Relaxed structures: Mn4GaGe3

In Mn4GaGe3, every Ge atom was replaced by Si, Sn or Pb. Each began in the structure of Mn4GaGe3, and the atoms and the lattice relaxed within its symmetry.

Mn4GaGe3 (R3), spin-polarized, relaxed in r2SCAN (VASP):
{"group": "R3", "cell": {"a": 6.749, "c": 8.423}, "sites": [["Ga", "3a", 0, 0, 0.3022], ["Ge", "9b", 0.045, 0.7677, 0.7619], ["Mn", "3a", 0, 0, 0.0022], ["Mn", "9b", 0.0947, 0.4117, 0.1951]]}

Mn4GaSi3 (R3), spin-polarized, relaxed in PBEsol (GPAW):
{"group": "R3", "cell": {"a": 6.377, "c": 7.986}, "sites": [["Ga", "3a", 0, 0, 0.2992], ["Mn", "3a", 0, 0, 0.0012], ["Mn", "9b", 0.0894, 0.4124, 0.1966], ["Si", "9b", 0.0412, 0.7686, 0.7618]]}

Mn4GaSn3 (R3), spin-polarized, relaxed in PBEsol (GPAW):
{"group": "R3", "cell": {"a": 7.107, "c": 8.618}, "sites": [["Ga", "3a", 0, 0, 0.6964], ["Mn", "3a", 0, 0, 0.9872], ["Mn", "9b", 0.0253, 0.2572, 0.4775], ["Sn", "9b", 0.1041, 0.7117, 0.9028]]}

Mn4GaPb3 (R3), spin-polarized, unstable to distortion according to a learned potential, relaxed in PBEsol (GPAW):
{"group": "R3", "cell": {"a": 7.376, "c": 8.919}, "sites": [["Ga", "3a", 0, 0, 0.6969], ["Mn", "3a", 0, 0, 0.98], ["Mn", "9b", 0.0274, 0.2509, 0.4825], ["Pb", "9b", 0.1083, 0.7169, 0.9]]}

Mn4GaPb3 (R3), held on the lattice of Mn4GaGe3, spin-polarized, relaxed in r2SCAN (VASP):
{"group": "R3", "cell": {"a": 6.749, "c": 8.421}, "sites": [["Ga", "3a", 0, 0, 0.3023], ["Mn", "3a", 0, 0, 0.0105], ["Mn", "9b", 0.1083, 0.4118, 0.1899], ["Pb", "9b", 0.0469, 0.7715, 0.7643]]}

Mn4GaPb3 (R3), held on the lattice of Mn4GaGe3, spin-polarized, relaxed in PBEsol (GPAW):
{"group": "R3", "cell": {"a": 6.568, "c": 8.222}, "sites": [["Ga", "3a", 0, 0, 0.2987], ["Mn", "3a", 0, 0, 0.0074], ["Mn", "9b", 0.1138, 0.4189, 0.1906], ["Pb", "9b", 0.0491, 0.7729, 0.7659]]}
